Relaxed surfaces of NiBe (Pm-3m)

Miller indices refer to the conventional cell with roughly a = 2.6 Å. A slab's termination, or an adsorbate's site, needn't be the most stable one. Unless it was free, the lattice is the bulk crystal's, which may come from another functional.

A (110) slab (9 Be and 9 Ni atoms), relaxed in r2SCAN:
18
Lattice="2.5882 0 0 0 3.6603 0 0 0 28.6211" pbc="T T F"
Be 1.294 0 6.945
Ni 0 1.83 7.061
Ni 0 0 8.826
Be 1.294 1.83 8.818
Be 1.294 0 10.639
Ni 0 1.83 10.658
Ni 0 0 12.485
Be 1.294 1.83 12.479
Be 1.294 0 14.311
Ni 0 1.83 14.311
Ni 0 0 16.136
Be 1.294 1.83 16.142
Be 1.294 0 17.982
Ni 0 1.83 17.963
Ni 0 0 19.795
Be 1.294 1.83 19.804
Ni 0 1.83 21.56
Be 1.294 0 21.676

A (210) slab (28 Be and 28 Ni atoms), relaxed in r2SCAN:
56
Lattice="2.5882 0 0 0 11.5748 0 0 0 30.1847" pbc="T T F"
Be 1.294 11.078 7.139
Ni 0 1.127 7.65
Ni 0 6.818 7.695
Be 1.294 2.9 8.065
Be 1.294 8.568 8.096
Ni 0 4.582 8.689
Ni 0 10.298 8.69
Be 1.294 0.511 9.294
Be 1.294 6.296 9.341
Ni 0 2.292 9.863
Ni 0 8.066 9.893
Be 1.294 4.052 10.391
Be 1.294 9.801 10.459
Ni 0 11.546 11.032
Ni 0 5.769 11.08
Be 1.294 1.723 11.589
Be 1.294 7.504 11.621
Ni 0 3.467 12.174
Ni 0 9.242 12.203
Be 1.294 5.195 12.798
Be 1.294 10.984 12.767
Ni 0 1.155 13.344
Ni 0 6.94 13.376
Be 1.294 2.896 13.913
Be 1.294 8.676 13.94
Ni 0 4.624 14.525
Ni 0 10.416 14.505
Be 1.294 0.581 15.081
Be 1.294 6.364 15.104
Ni 0 2.321 15.66
Ni 0 8.104 15.68
Be 1.294 9.844 16.245
Be 1.294 4.048 16.272
Ni 0 0.005 16.808
Ni 0 5.79 16.841
Be 1.294 1.75 17.387
Be 1.294 7.536 17.418
Ni 0 3.478 18.011
Ni 0 9.277 17.982
Be 1.294 5.222 18.596
Be 1.294 11.016 18.564
Ni 0 1.176 19.104
Ni 0 6.974 19.153
Be 1.294 8.718 19.725
Be 1.294 2.893 19.794
Ni 0 4.653 20.322
Ni 0 10.453 20.292
Be 1.294 0.649 20.844
Be 1.294 6.433 20.89
Ni 0 2.363 21.496
Ni 0 8.221 21.495
Be 1.294 4.045 22.12
Be 1.294 9.952 22.089
Ni 0 0.127 22.49
Ni 0 5.818 22.534
Be 1.294 7.442 23.046

A (310) slab (15 Be and 15 Ni atoms), relaxed in r2SCAN:
30
Lattice="2.5882 0 0 0 8.1846 0 0 0 25.4385" pbc="T T F"
Be 1.294 4.133 7.137
Ni 0 8.05 7.096
Be 1.294 1.552 7.735
Ni 0 5.702 7.774
Ni 0 3.192 8.572
Be 1.294 7.322 8.655
Ni 0 0.807 9.443
Be 1.294 4.895 9.379
Be 1.294 2.439 10.254
Ni 0 6.525 10.285
Ni 0 4.085 11.059
Be 1.294 8.176 11.069
Ni 0 1.636 11.899
Be 1.294 5.715 11.911
Be 1.294 3.274 12.719
Ni 0 7.366 12.719
Be 1.294 0.832 13.528
Ni 0 4.912 13.54
Ni 0 2.463 14.38
Be 1.294 6.556 14.369
Ni 0 0.022 15.154
Be 1.294 4.108 15.185
Ni 0 5.74 15.996
Be 1.294 1.653 16.06
Be 1.294 7.41 16.784
Ni 0 3.356 16.866
Ni 0 0.846 17.664
Be 1.294 4.996 17.703
Be 1.294 2.414 18.301
Ni 0 6.683 18.343
